Relaxed point defects in SiAs4Se8 (F-43m)

Each is one defect in a periodic cell, named by the atoms that it adds and removes. Nearby atoms may have rearranged, and its site needn't be the most stable one. Unless it was free, the lattice is the bulk crystal's, which may come from another functional.

One Se vacancy (As16Se31Si4, charge +2), loosely relaxed in r2SCAN:
51
Lattice="0 10.9952 0 -10.9952 0 0 0 0 10.9952" pbc="T T T"
Si -5.559 5.436 0.074
As -6.827 1.219 1.232
As -9.777 4.166 1.232
Se -9.666 1.327 1.349
Se -4.192 1.354 1.339
Se -1.306 4.215 1.318
Se -9.641 6.802 1.337
As -1.132 6.804 1.349
Se -6.78 9.69 1.319
As -4.192 9.862 1.35
Se -6.885 4.108 1.359
Se -1.285 9.707 1.356
Se -4.217 6.777 1.497
As -4.398 6.6 3.921
Se -6.894 1.351 4.094
Se -9.644 4.1 4.093
As -6.897 4.097 4.06
Se -4.287 4.089 4.079
Se -6.907 6.709 4.078
As -9.749 1.247 4.172
Se -1.266 1.322 4.224
Se -1.244 6.825 4.207
Se -9.671 9.729 4.224
Se -4.169 9.752 4.207
As -1.21 9.783 4.342
Si -5.557 0.076 5.411
Si -10.919 5.437 5.411
As -4.477 3.906 6.596
As -7.092 6.518 6.593
Se -6.982 4.014 6.724
Se -9.624 1.369 6.801
As -1.119 1.362 6.808
Se -4.204 1.495 6.762
Se -1.244 4.23 6.791
Se -9.5 6.79 6.762
Se -6.764 9.751 6.79
As -9.629 9.873 6.806
Se -1.228 9.765 6.878
Se -6.77 1.298 9.699
Se -1.312 1.352 9.695
Se -9.697 4.224 9.699
Se -1.235 6.852 9.745
Se -9.639 9.681 9.696
Se -4.14 9.757 9.744
Se -4.188 4.185 9.782
As -1.237 4.326 9.763
Se -6.809 6.807 9.78
As -6.668 9.758 9.765
As -4.199 1.342 9.854
As -9.65 6.794 9.852
Si -0.002 10.99 10.973

One Se vacancy (As16Se31Si4, charge -2), relaxed in r2SCAN:
51
Lattice="0 10.9952 0 -10.9952 0 0 0 0 10.9952" pbc="T T T"
As -1.377 6.742 1.237
As -4.248 9.617 1.238
As -6.727 1.102 1.323
Se -4.212 1.22 1.32
Se -9.71 1.288 1.31
Se -6.78 4.219 1.344
Se -1.391 4.201 1.288
As -9.899 4.26 1.315
Se -9.778 6.78 1.322
Se -6.79 9.609 1.288
Se -1.325 9.668 1.281
Se -4.201 6.798 1.406
As -6.543 4.456 3.831
Se -6.774 1.229 4.187
Se -1.264 1.337 4.2
Se -9.766 4.208 4.194
Se -4.143 4.364 4.233
Se -6.633 6.85 4.23
Se -1.331 6.856 4.163
Se -9.655 9.729 4.197
Se -4.124 9.658 4.165
As -1.215 9.785 4.173
As -9.683 1.313 4.313
As -3.871 7.083 4.567
Si -0.002 5.556 5.571
Si -5.426 10.989 5.562
As -4.665 4.541 6.704
As -6.478 6.327 6.697
Se -9.672 1.32 6.799
As -1.295 1.251 6.761
Se -7.011 3.976 6.788
Se -1.361 4.253 6.839
Se -6.733 9.635 6.833
As -9.733 9.708 6.75
Se -1.282 9.708 6.763
Se -4.074 1.278 6.873
Se -9.724 6.916 6.878
As -1.319 4.297 9.587
As -6.702 9.684 9.594
Se -6.787 1.247 9.698
As -4.262 1.242 9.733
Se -1.352 1.289 9.653
Se -4.233 4.098 9.713
Se -9.754 4.208 9.697
As -9.752 6.736 9.736
Se -6.907 6.772 9.718
Se -1.38 6.802 9.66
Se -9.702 9.642 9.656
Se -4.192 9.62 9.66
Si -10.993 0.001 10.959
Si -5.443 5.559 10.979

One Se vacancy (As16Se31Si4, charge +1, atomic moments summing to 0.5 μB), loosely relaxed in r2SCAN:
51
Lattice="0 10.9952 0 -10.9952 0 0 0 0 10.9952" pbc="T T T"
Si -5.51 5.485 0.104
As -6.801 1.208 1.229
As -9.787 4.193 1.229
Se -9.675 1.319 1.342
Se -4.192 1.342 1.321
Se -6.873 4.122 1.344
Se -1.314 4.216 1.307
Se -9.653 6.801 1.32
As -1.16 6.795 1.335
Se -6.778 9.68 1.307
Se -1.291 9.703 1.344
As -4.199 9.835 1.336
Se -4.197 6.798 1.525
Se -6.865 1.303 4.117
Se -9.692 4.129 4.117
As -6.933 4.061 4.051
Se -4.319 4.078 4.1
As -4.441 6.554 4.089
Se -6.917 6.676 4.1
As -9.748 1.247 4.206
Se -1.268 1.324 4.216
Se -1.276 6.839 4.205
Se -9.669 9.726 4.216
Se -4.155 9.719 4.205
As -1.231 9.763 4.327
Si -5.482 0.076 5.471
Si -10.919 5.512 5.472
As -4.526 4.133 6.584
As -6.862 6.469 6.584
Se -6.989 4.006 6.721
As -1.154 1.35 6.789
Se -9.628 1.365 6.799
Se -4.156 1.484 6.778
Se -1.284 4.259 6.792
Se -9.511 6.838 6.778
Se -6.735 9.71 6.791
As -9.643 9.84 6.789
Se -1.244 9.75 6.868
Se -6.768 1.289 9.688
Se -1.317 1.346 9.687
Se -9.705 4.226 9.688
As -1.261 4.324 9.73
Se -1.244 6.847 9.72
Se -9.647 9.676 9.687
As -6.67 9.733 9.73
Se -4.147 9.75 9.72
As -4.208 1.334 9.81
Se -4.186 4.203 9.773
As -9.66 6.786 9.809
Se -6.791 6.808 9.773
Si -10.994 -0.001 10.97

One Se vacancy (As16Se31Si4, charge -1, atomic moments summing to 0.5 μB), loosely relaxed in r2SCAN:
51
Lattice="0 10.9952 0 -10.9952 0 0 0 0 10.9952" pbc="T T T"
Si -5.442 5.556 0.056
As -1.313 6.774 1.232
As -4.218 9.684 1.232
As -6.73 1.135 1.31
Se -9.693 1.303 1.309
Se -4.197 1.259 1.283
Se -1.365 4.222 1.275
As -9.863 4.262 1.309
Se -9.737 6.797 1.284
Se -6.772 9.632 1.275
Se -1.308 9.687 1.27
Se -6.778 4.218 1.395
Se -4.149 6.848 1.381
As -6.67 4.323 3.967
Se -1.343 6.873 4.146
Se -4.117 9.65 4.146
Se -6.773 1.236 4.179
Se -1.262 1.335 4.182
Se -9.757 4.22 4.18
Se -9.658 9.732 4.181
As -1.23 9.766 4.187
As -9.705 1.289 4.276
Se -4.21 4.302 4.292
Se -6.689 6.781 4.293
As -4.104 6.88 4.515
Si -0.029 5.576 5.532
Si -5.416 10.963 5.53
As -1.274 1.273 6.738
As -9.716 9.721 6.734
Se -9.671 1.323 6.78
Se -4.077 1.268 6.829
Se -7.021 3.971 6.813
Se -1.402 4.283 6.804
As -4.661 4.486 6.823
As -6.512 6.333 6.819
Se -9.726 6.916 6.83
Se -6.71 9.591 6.802
Se -1.271 9.721 6.764
Se -1.34 1.313 9.644
As -1.285 4.285 9.601
Se -9.68 9.655 9.646
As -6.711 9.711 9.604
As -4.244 1.242 9.71
Se -6.781 1.255 9.687
Se -4.235 4.141 9.742
Se -9.742 4.214 9.687
As -9.752 6.752 9.713
Se -6.858 6.764 9.746
Se -1.321 6.817 9.654
Se -4.178 9.676 9.655
Si -10.979 0.016 10.945

One Si vacancy (As16Se32Si3, charge -4), loosely relaxed in r2SCAN:
51
Lattice="0 10.9952 0 -10.9952 0 0 0 0 10.9952" pbc="T T T"
As -6.97 1.22 1.23
As -9.777 4.03 1.23
As -1.217 6.991 1.215
As -4.015 9.777 1.215
Se -3.995 1.26 1.251
Se -1.268 3.978 1.266
Se -6.791 4.204 1.321
Se -4.199 6.798 1.342
Se -9.732 6.995 1.253
Se -7.01 9.725 1.267
Se -9.578 1.412 1.405
Se -1.383 9.608 1.378
As -9.775 1.22 4.039
Se -1.254 1.262 3.989
Se -9.73 9.74 3.997
As -1.215 9.778 4.013
Se -6.813 1.339 4.215
Se -9.657 4.181 4.214
As -6.777 4.218 4.214
Se -4.208 4.21 4.207
Se -6.784 6.787 4.206
As -4.23 6.764 4.225
Se -1.342 6.798 4.196
Se -4.197 9.654 4.194
Si -5.488 0.004 5.487
Si -10.99 5.506 5.487
Se -4.221 1.339 6.814
Se -6.796 4.199 6.791
As -4.223 4.219 6.778
Se -1.324 4.207 6.788
Se -9.656 6.775 6.815
As -6.775 6.771 6.778
Se -4.208 6.786 6.782
Se -6.789 9.671 6.788
As -1.229 1.223 6.972
Se -9.737 1.257 6.958
Se -1.268 9.725 7.008
As -9.772 9.767 6.969
Se -1.406 1.41 9.577
Se -9.583 9.587 9.581
Se -6.958 1.256 9.736
Se -9.739 4.039 9.736
Se -4.219 4.181 9.655
Se -6.814 6.775 9.654
Se -1.254 6.997 9.728
Se -4.001 9.741 9.729
As -4.049 1.221 9.769
As -1.23 4.028 9.771
As -9.773 6.947 9.769
As -6.969 9.765 9.77
Si -5.489 5.506 10.99

One Si vacancy (As16Se32Si3, charge -3, atomic moments summing to 0.7 μB), relaxed in r2SCAN:
51
Lattice="0 10.9952 0 -10.9952 0 0 0 0 10.9952" pbc="T T T"
As -6.964 1.221 1.24
As -9.774 4.037 1.24
As -1.232 6.975 1.239
As -4.027 9.762 1.239
Se -4.004 1.253 1.256
Se -1.264 3.993 1.267
Se -6.784 4.211 1.333
Se -4.195 6.801 1.344
Se -9.739 6.988 1.257
Se -6.996 9.729 1.267
Se -9.581 1.412 1.415
Se -1.4 9.59 1.398
As -9.78 1.215 4.036
Se -1.259 1.26 4.002
Se -9.733 9.734 4.008
As -1.231 9.764 4.025
Se -6.81 1.342 4.21
Se -9.653 4.184 4.209
As -6.758 4.237 4.223
Se -4.19 4.201 4.186
Se -6.794 6.805 4.185
As -4.235 6.76 4.232
Se -1.346 6.803 4.194
Se -4.192 9.65 4.193
Si -5.487 0.006 5.486
Si -10.988 5.509 5.486
Se -4.219 1.343 6.818
Se -6.804 4.19 6.8
As -4.229 4.237 6.751
Se -1.332 4.216 6.781
Se -9.651 6.777 6.818
As -6.758 6.765 6.751
Se -4.19 6.804 6.789
Se -6.78 9.663 6.781
As -1.232 1.227 6.939
Se -9.737 1.258 6.948
As -9.768 9.763 6.937
Se -1.261 9.733 6.99
Se -1.426 1.415 9.571
Se -4.221 4.178 9.649
Se -6.817 6.774 9.649
Se -9.58 9.567 9.573
Se -6.952 1.259 9.732
Se -9.736 4.044 9.732
Se -1.257 6.993 9.736
Se -4.003 9.738 9.737
As -4.046 1.208 9.784
As -1.232 4.041 9.775
As -9.786 6.949 9.784
As -6.958 9.762 9.773
Si -5.49 5.505 10.993

One As vacancy (As15Se32Si4, charge -3), loosely relaxed in r2SCAN:
51
Lattice="0 10.9952 0 -10.9952 0 0 0 0 10.9952" pbc="T T T"
Si -10.979 0.014 0.001
Si -5.555 5.437 0.032
Se -9.66 1.331 1.347
As -6.755 1.346 1.331
Se -4.206 1.321 1.312
As -9.645 4.237 1.335
Se -1.28 4.192 1.336
As -1.238 6.71 1.347
Se -9.673 6.785 1.308
Se -4.222 6.769 1.344
Se -6.801 9.711 1.337
Se -1.286 9.707 1.332
As -4.283 9.756 1.345
Se -6.831 4.16 1.43
Se -6.85 1.446 4.133
Se -9.541 4.143 4.128
Se -1.231 6.798 4.149
As -9.646 1.335 4.236
Se -1.272 1.313 4.207
Se -4.191 4.161 4.168
As -4.418 6.574 4.166
Se -6.83 6.803 4.168
Se -9.68 9.717 4.208
Se -4.191 9.761 4.153
As -1.246 9.751 4.276
Si -5.569 0.071 5.418
Si -10.918 5.421 5.411
As -4.424 4.165 6.582
As -6.828 6.569 6.582
As -1.243 1.341 6.716
Se -4.271 6.722 6.718
As -9.66 9.743 6.72
Se -9.672 1.316 6.775
Se -4.218 1.319 6.798
Se -1.219 4.155 6.795
Se -9.675 6.773 6.794
Se -1.281 9.713 6.794
Se -6.835 9.77 6.8
Se -6.842 4.15 6.871
Se -6.776 1.325 9.709
As -4.276 1.332 9.74
Se -1.307 1.328 9.703
Se -9.668 4.216 9.709
As -9.662 6.716 9.737
Se -1.263 6.775 9.722
Se -9.666 9.686 9.702
Se -4.215 9.727 9.722
Se -4.166 4.145 9.763
As -1.233 4.268 9.768
Se -6.845 6.826 9.763
As -6.723 9.756 9.767

One As vacancy (As15Se32Si4, charge -2, atomic moments summing to 0.7 μB), relaxed in r2SCAN:
51
Lattice="0 10.9952 0 -10.9952 0 0 0 0 10.9952" pbc="T T T"
Si -10.972 0.019 0
Si -5.563 5.429 0.056
Se -4.197 1.335 1.302
As -6.76 1.357 1.316
As -9.632 4.232 1.318
Se -1.267 4.198 1.336
As -1.216 6.729 1.344
Se -9.657 6.794 1.301
Se -6.793 9.723 1.336
Se -1.277 9.715 1.335
As -4.261 9.776 1.343
Se -9.656 1.334 1.36
Se -4.231 6.76 1.386
Se -6.822 4.169 1.479
Se -6.845 1.444 4.126
Se -9.544 4.148 4.124
Se -1.251 6.804 4.144
Se -4.185 9.742 4.147
As -9.652 1.333 4.237
Se -1.268 1.323 4.197
Se -4.215 4.151 4.188
As -4.445 6.548 4.18
Se -6.841 6.781 4.186
Se -9.67 9.722 4.197
As -1.227 9.77 4.252
Si -5.58 0.051 5.399
Si -10.94 5.41 5.394
As -4.428 4.139 6.616
As -6.854 6.568 6.616
As -1.232 1.333 6.719
Se -4.27 6.721 6.678
As -9.665 9.757 6.722
Se -9.669 1.322 6.794
Se -4.233 1.33 6.768
Se -6.859 4.136 6.835
Se -1.256 4.157 6.772
Se -9.664 6.759 6.766
Se -6.831 9.734 6.775
Se -1.275 9.717 6.791
Se -6.786 1.331 9.703
As -4.274 1.317 9.746
Se -1.308 1.334 9.706
Se -9.661 4.206 9.703
As -9.677 6.717 9.744
Se -1.259 6.793 9.717
Se -9.658 9.683 9.705
Se -4.197 9.732 9.719
Se -4.161 4.156 9.787
As -1.229 4.272 9.78
Se -6.834 6.83 9.785
As -6.717 9.761 9.778

One interstitial Se atom (As16Se33Si4, charge -2), loosely relaxed in r2SCAN:
53
Lattice="0 10.9952 0 -10.9952 0 0 0 0 10.9952" pbc="T T T"
Si -5.881 5.116 0.213
As -1.558 6.865 0.878
As -4.129 9.439 0.878
Se -7.331 3.665 1.102
Se -1.575 4.277 1.194
Se -6.718 9.422 1.193
Se -1.319 9.677 1.215
Se -9.752 1.243 1.35
Se -4.279 1.354 1.368
Se -9.643 6.716 1.367
As -6.697 0.98 1.485
As -10.016 4.298 1.485
Se -5.016 5.979 2.103
As -6.344 4.65 3.713
As -9.797 1.198 4.061
Se -6.785 1.329 4.122
Se -9.665 4.209 4.123
Se -1.303 1.293 4.181
Se -9.702 9.693 4.181
Se -1.343 6.865 4.292
Se -4.129 9.651 4.291
As -1.306 9.691 4.367
Se -4.045 4.269 4.599
Se -6.725 6.948 4.597
As -4.089 6.901 4.855
Si -5.495 0.045 5.476
Si -10.95 5.499 5.476
Se -9.655 1.339 6.722
As -1.177 1.369 6.742
As -9.624 9.818 6.74
Se -1.25 4.152 6.786
Se -6.843 9.745 6.785
Se -1.264 9.731 6.839
Se -4.232 1.367 6.864
Se -9.627 6.763 6.864
Se -6.904 4.092 6.984
As -4.467 4.055 7.04
As -6.943 6.528 7.037
Se -4.254 6.741 7.249
Se -1.039 6.785 9.508
Se -4.211 9.957 9.508
Se -1.341 1.353 9.647
Se -9.642 9.654 9.648
As -1.157 4.189 9.667
As -6.808 9.838 9.667
Se -6.908 1.292 9.801
Se -9.702 4.089 9.801
As -4.395 1.507 9.898
Se -4.291 4.177 9.933
As -9.487 6.601 9.899
Se -6.82 6.706 9.933
Se -3.805 7.19 10.804
Si -0.007 10.988 10.925

One interstitial Se atom (As16Se33Si4, charge -1, atomic moments summing to 0.6 μB), loosely relaxed in r2SCAN:
53
Lattice="0 10.9952 0 -10.9952 0 0 0 0 10.9952" pbc="T T T"
Si -5.97 5.025 0.11
Se -3.81 7.186 0.176
As -1.406 6.902 1.027
As -4.094 9.589 1.028
Se -7.37 3.625 1.09
Se -1.578 4.299 1.219
Se -6.696 9.417 1.22
Se -4.303 1.385 1.343
Se -9.611 6.692 1.343
Se -1.307 9.688 1.254
As -6.753 0.991 1.42
Se -9.763 1.232 1.371
As -10.005 4.242 1.42
Se -5.04 5.953 1.952
As -6.457 4.536 3.955
As -9.77 1.226 4.144
Se -6.796 1.342 4.132
Se -9.653 4.198 4.132
Se -1.293 1.312 4.2
Se -9.683 9.702 4.2
Se -1.333 6.864 4.286
Se -4.132 9.662 4.287
As -1.273 9.722 4.363
Se -4.064 4.271 4.482
Se -6.724 6.93 4.48
As -4.085 6.91 4.751
Si -5.505 0.057 5.481
Si -10.938 5.49 5.48
Se -9.655 1.34 6.755
As -1.192 1.357 6.759
Se -1.254 4.168 6.797
Se -6.827 9.741 6.797
Se -1.265 9.729 6.845
As -9.637 9.804 6.759
Se -4.219 1.378 6.859
Se -6.852 4.143 6.887
Se -9.616 6.777 6.858
As -4.386 4.106 6.952
As -6.89 6.609 6.95
Se -4.205 6.789 7.152
Se -1.143 6.834 9.582
Se -4.16 9.851 9.583
Se -1.348 1.35 9.658
As -1.231 4.245 9.699
Se -9.644 9.647 9.658
As -6.75 9.764 9.701
Se -6.887 1.227 9.781
Se -9.768 4.109 9.781
Se -4.339 4.137 9.827
Se -6.858 6.657 9.828
As -4.36 1.453 9.86
As -9.541 6.636 9.86
Si 0 0 10.924

One interstitial Si atom (As16Se32Si5, charge +4), relaxed in r2SCAN:
53
Lattice="0 10.9952 0 -10.9952 0 0 0 0 10.9952" pbc="T T T"
Si -10.961 0.014 0.153
Si -5.488 5.531 0.153
Si -2.725 2.773 0.268
As -6.806 1.249 1.208
As -9.659 4.282 1.201
As -1.212 6.846 1.196
As -4.255 9.679 1.203
Se -9.68 6.813 1.305
Se -6.791 9.705 1.299
Se -9.577 1.317 1.417
Se -6.902 4.207 1.377
Se -4.182 6.917 1.415
Se -1.291 9.593 1.377
Se -4.081 1.415 1.576
Se -1.425 4.076 1.651
Se -6.914 1.261 4.132
Se -9.636 4.192 4.137
Se -1.306 6.861 4.138
Se -4.237 9.58 4.132
Se -1.301 1.276 4.225
Se -4.226 4.2 4.227
Se -6.821 6.805 4.22
Se -9.685 9.67 4.217
As -9.683 1.217 4.287
As -6.845 4.262 4.261
As -4.281 6.815 4.286
As -1.234 9.649 4.265
Si -10.847 5.648 5.422
Si -5.651 10.843 5.404
As -1.199 1.149 6.658
As -4.348 4.298 6.66
As -6.795 6.782 6.732
As -9.711 9.703 6.731
Se -4.304 1.193 6.752
Se -9.688 1.282 6.813
Se -6.852 4.19 6.805
Se -1.196 4.302 6.782
Se -4.22 6.803 6.81
Se -9.596 6.898 6.839
Se -6.907 9.588 6.815
Se -1.31 9.639 6.809
As -4.504 0.993 9.195
As -0.963 4.539 9.214
Se -6.911 1.162 9.59
Se -9.527 4.368 9.582
Se -1.128 6.97 9.579
Se -4.338 9.581 9.587
Se -6.732 6.742 9.688
Se -9.751 9.764 9.687
As -9.57 6.918 9.771
As -6.905 9.592 9.76
Se -1.382 1.414 9.88
Se -4.086 4.116 9.882

One interstitial Si atom (As16Se32Si5, charge +3, atomic moments summing to 0.6 μB), loosely relaxed in r2SCAN:
53
Lattice="0 10.9952 0 -10.9952 0 0 0 0 10.9952" pbc="T T T"
Si -2.687 2.812 0.085
Si -5.552 5.587 0.152
Si -10.906 10.944 0.152
As -6.776 1.279 1.155
As -9.695 4.255 1.193
As -1.239 6.809 1.191
As -4.226 9.709 1.153
Se -9.709 6.785 1.302
Se -6.766 9.729 1.272
Se -9.547 1.272 1.418
Se -4.064 1.433 1.446
Se -6.936 4.25 1.398
Se -4.227 6.948 1.417
Se -1.249 9.558 1.398
Se -1.431 4.069 1.587
Se -6.895 1.268 4.153
Se -1.292 1.264 4.234
Se -9.644 4.19 4.167
Se -4.237 4.209 4.236
Se -6.82 6.806 4.224
Se -1.307 6.852 4.168
Se -4.23 9.599 4.153
Se -9.685 9.672 4.222
As -9.667 1.218 4.291
As -6.838 4.26 4.266
As -4.279 6.83 4.291
As -1.237 9.656 4.269
Si -10.868 5.626 5.445
Si -5.631 10.862 5.431
As -1.19 1.156 6.685
As -4.341 4.307 6.687
As -6.802 6.786 6.737
As -9.707 9.695 6.736
Se -4.287 1.21 6.78
Se -9.681 1.279 6.824
Se -6.842 4.203 6.827
Se -1.232 4.266 6.777
Se -4.222 6.811 6.821
Se -6.9 9.595 6.82
Se -1.298 9.649 6.83
Se -9.61 6.885 6.853
As -4.479 1.018 9.234
As -0.999 4.502 9.219
Se -6.888 1.245 9.598
Se -9.568 4.281 9.613
Se -1.216 6.929 9.612
Se -4.256 9.603 9.596
Se -6.829 6.835 9.714
As -6.911 9.587 9.747
Se -9.659 9.665 9.714
As -9.599 6.892 9.766
Se -1.284 1.312 9.853
Se -4.187 4.214 9.854

One interstitial As atom (As17Se32Si4, charge +5), loosely relaxed in r2SCAN:
53
Lattice="0 10.9952 0 -10.9952 0 0 0 0 10.9952" pbc="T T T"
Si -5.528 5.595 0.188
Si -10.895 10.968 0.186
As -2.712 2.786 0.291
As -6.838 1.199 1.206
As -9.603 4.328 1.233
As -1.165 6.906 1.222
As -4.305 9.646 1.201
Se -9.651 6.841 1.303
Se -6.825 9.67 1.317
Se -9.54 1.31 1.442
Se -6.912 4.222 1.389
Se -4.189 6.953 1.44
Se -1.275 9.583 1.388
Se -4.093 1.403 1.658
Se -1.401 4.101 1.77
Se -6.924 1.251 4.125
Se -9.652 4.187 4.108
Se -1.311 6.842 4.106
Se -4.249 9.571 4.125
Se -1.299 1.261 4.233
Se -4.239 4.202 4.236
Se -6.83 6.806 4.199
Se -9.687 9.661 4.198
As -9.67 1.202 4.295
As -6.834 4.254 4.253
As -4.294 6.829 4.295
As -1.245 9.658 4.256
Si -10.853 5.643 5.401
Si -5.665 10.83 5.408
As -1.181 1.126 6.671
Se -4.318 1.181 6.746
As -4.371 4.319 6.674
As -6.823 6.779 6.698
As -9.716 9.675 6.698
Se -9.685 1.266 6.814
Se -6.867 4.185 6.799
Se -1.195 4.304 6.767
Se -4.235 6.809 6.812
Se -9.596 6.898 6.826
Se -6.924 9.574 6.819
Se -1.317 9.625 6.802
As -4.52 0.975 9.167
As -0.942 4.56 9.19
Se -6.931 1.154 9.569
Se -9.51 4.405 9.571
Se -1.088 6.989 9.567
Se -4.346 9.559 9.567
Se -6.735 6.754 9.665
As -6.907 9.591 9.749
Se -9.737 9.759 9.664
As -9.553 6.931 9.752
Se -1.27 1.322 9.853
Se -4.178 4.226 9.854

One interstitial As atom (As17Se32Si4, charge +3), loosely relaxed in r2SCAN:
53
Lattice="0 10.9952 0 -10.9952 0 0 0 0 10.9952" pbc="T T T"
Si -5.629 5.655 0.163
Si -10.839 10.865 0.162
As -6.681 1.314 1.221
As -4.184 9.813 1.221
As -9.769 4.201 1.266
As -1.299 6.725 1.264
Se -6.74 9.754 1.323
Se -9.561 1.256 1.421
Se -6.943 4.261 1.405
Se -9.749 6.746 1.36
Se -4.243 6.934 1.422
Se -1.238 9.551 1.404
Se -4.116 1.383 1.479
Se -1.397 4.102 1.626
Se -6.877 1.295 4.14
Se -4.203 9.617 4.14
Se -1.278 1.244 4.229
Se -9.662 4.173 4.178
Se -4.254 4.221 4.232
As -6.83 4.267 4.244
Se -6.827 6.825 4.193
Se -1.326 6.832 4.178
Se -9.668 9.666 4.192
As -1.231 9.663 4.244
As -9.685 1.211 4.254
As -4.287 6.808 4.256
Si -10.864 5.629 5.449
Si -5.606 10.887 5.409
As -1.147 1.103 6.724
As -4.396 4.351 6.727
As -6.824 6.828 6.695
As -9.666 9.671 6.694
Se -4.261 1.237 6.759
Se -9.655 1.255 6.8
Se -6.875 4.228 6.816
Se -1.229 4.269 6.795
Se -4.244 6.838 6.802
Se -6.877 9.618 6.796
Se -1.271 9.619 6.815
Se -9.619 6.875 6.864
As -4.458 1.041 9.199
As -0.998 4.501 9.202
Se -6.828 1.297 9.628
Se -4.201 9.667 9.628
Se -1.089 1.039 9.691
Se -9.635 4.206 9.66
Se -4.459 4.41 9.692
Se -1.292 6.859 9.659
Se -6.945 6.935 9.768
Se -9.56 9.549 9.767
As -6.854 9.64 9.828
As -9.62 6.873 9.868
As -2.637 2.862 10.813

One interstitial As atom (As17Se32Si4, charge +4, atomic moments summing to 0.7 μB), relaxed in r2SCAN:
53
Lattice="0 10.9952 0 -10.9952 0 0 0 0 10.9952" pbc="T T T"
Si -5.593 5.641 0.18
Si -10.853 10.901 0.178
As -6.723 1.276 1.224
As -4.223 9.772 1.224
As -9.72 4.253 1.288
As -1.246 6.774 1.288
Se -6.771 9.723 1.334
Se -9.562 1.287 1.43
Se -6.92 4.242 1.402
Se -9.704 6.79 1.353
Se -4.212 6.932 1.431
Se -1.257 9.575 1.401
Se -4.115 1.384 1.468
Se -1.382 4.117 1.676
Se -6.889 1.278 4.134
Se -4.221 9.604 4.134
Se -1.286 1.244 4.223
Se -9.667 4.168 4.16
Se -4.254 4.212 4.224
As -6.832 4.256 4.247
Se -6.832 6.815 4.192
Se -1.331 6.827 4.159
Se -9.679 9.662 4.191
As -1.243 9.662 4.247
As -9.679 1.2 4.258
As -4.299 6.814 4.259
Si -10.873 5.621 5.444
Si -5.611 10.883 5.423
As -1.179 1.115 6.691
As -4.384 4.32 6.691
As -6.815 6.789 6.7
As -9.705 9.678 6.699
Se -4.264 1.235 6.758
Se -9.684 1.258 6.795
Se -6.871 4.194 6.814
Se -1.24 4.259 6.778
Se -4.24 6.811 6.797
Se -6.881 9.613 6.818
Se -1.304 9.624 6.813
Se -9.623 6.871 6.86
As -4.47 1.029 9.214
As -0.981 4.518 9.194
Se -6.852 1.248 9.607
Se -9.604 4.287 9.643
Se -1.211 6.89 9.643
Se -4.251 9.643 9.607
Se -1.132 1.123 9.728
Se -4.376 4.367 9.729
Se -6.859 6.86 9.716
Se -9.634 9.635 9.715
As -9.609 6.885 9.835
As -6.856 9.638 9.803
As -2.626 2.873 10.94

One interstitial As atom (As17Se32Si4, charge +2, atomic moments summing to 0.7 μB), relaxed in r2SCAN:
53
Lattice="0 10.9952 0 -10.9952 0 0 0 0 10.9952" pbc="T T T"
Si -5.56 5.567 0.084
Si -10.927 10.934 0.085
As -6.805 1.185 1.268
Se -4.268 1.23 1.274
Se -6.859 9.635 1.312
As -4.314 9.688 1.268
Se -9.68 1.323 1.375
Se -6.859 4.187 1.361
As -9.666 4.306 1.415
Se -4.176 6.814 1.375
As -1.193 6.828 1.415
Se -9.636 6.857 1.403
Se -1.312 9.635 1.361
Se -1.218 4.281 1.873
Se -6.886 1.27 4.139
Se -4.228 9.608 4.139
As -9.724 1.203 4.232
Se -1.319 1.271 4.185
Se -9.575 4.189 4.188
As -6.786 4.216 4.221
Se -4.228 4.18 4.186
Se -6.817 6.783 4.183
As -4.297 6.77 4.232
Se -1.31 6.919 4.188
Se -9.711 9.677 4.183
As -1.282 9.708 4.221
Si -10.9 5.594 5.415
Si -5.549 10.945 5.461
Se -1.348 4.151 6.455
As -1.264 1.174 6.673
As -4.325 4.235 6.673
As -6.796 6.744 6.715
As -9.749 9.697 6.715
Se -9.715 1.262 6.776
Se -4.248 1.25 6.81
Se -6.835 4.158 6.791
Se -4.236 6.779 6.776
Se -6.871 9.623 6.782
Se -1.34 9.659 6.792
Se -9.683 6.811 6.88
As -0.94 4.559 9.171
As -4.394 1.105 9.632
Se -1.246 1.114 9.634
Se -4.385 4.253 9.634
Se -6.857 1.246 9.664
Se -6.871 6.855 9.715
Se -9.639 9.623 9.715
Se -4.252 9.636 9.664
As -6.825 9.669 9.74
Se -9.618 4.256 9.78
Se -1.243 6.877 9.78
As -9.619 6.875 9.883
As -2.239 3.26 10.872

Se in place of one Si atom (As16Se33Si3, charge +2), relaxed in r2SCAN:
52
Lattice="0 10.9952 0 -10.9952 0 0 0 0 10.9952" pbc="T T T"
Se -10.978 0.02 0.009
As -6.705 1.297 1.263
Se -4.191 1.301 1.29
Se -6.802 4.19 1.307
Se -1.301 4.218 1.302
As -9.701 4.293 1.264
As -1.277 6.722 1.275
Se -9.693 6.803 1.291
Se -4.176 6.817 1.327
Se -6.777 9.697 1.303
As -4.273 9.72 1.277
Se -1.352 9.645 1.36
Se -9.62 1.364 1.461
Se -6.837 1.322 4.175
Se -1.302 1.301 4.216
Se -9.675 4.16 4.172
As -6.753 4.241 4.244
Se -4.208 4.208 4.203
As -4.255 6.743 4.245
Se -6.789 6.788 4.201
Se -1.328 6.814 4.171
Se -9.697 9.696 4.219
Se -4.183 9.669 4.174
As -9.724 1.276 4.291
As -1.279 9.721 4.284
Si -5.492 0.016 5.481
Si -10.982 5.506 5.478
As -1.274 1.285 6.734
As -6.757 6.741 6.749
As -9.713 9.722 6.729
Se -9.695 1.303 6.812
Se -4.184 1.321 6.829
Se -6.806 4.19 6.799
As -4.255 4.239 6.751
Se -1.314 4.184 6.798
Se -9.678 6.812 6.83
Se -4.212 6.785 6.785
Se -6.813 9.684 6.802
Se -1.311 9.688 6.792
Se -1.421 1.344 9.608
Se -9.653 9.576 9.625
Se -6.776 1.312 9.678
As -4.264 1.275 9.712
Se -9.682 4.223 9.676
Se -4.175 4.163 9.671
As -1.272 4.287 9.703
As -9.721 6.73 9.712
Se -6.832 6.817 9.67
Se -1.298 6.794 9.686
As -6.712 9.724 9.705
Se -4.206 9.698 9.688
Si -5.483 5.511 10.976
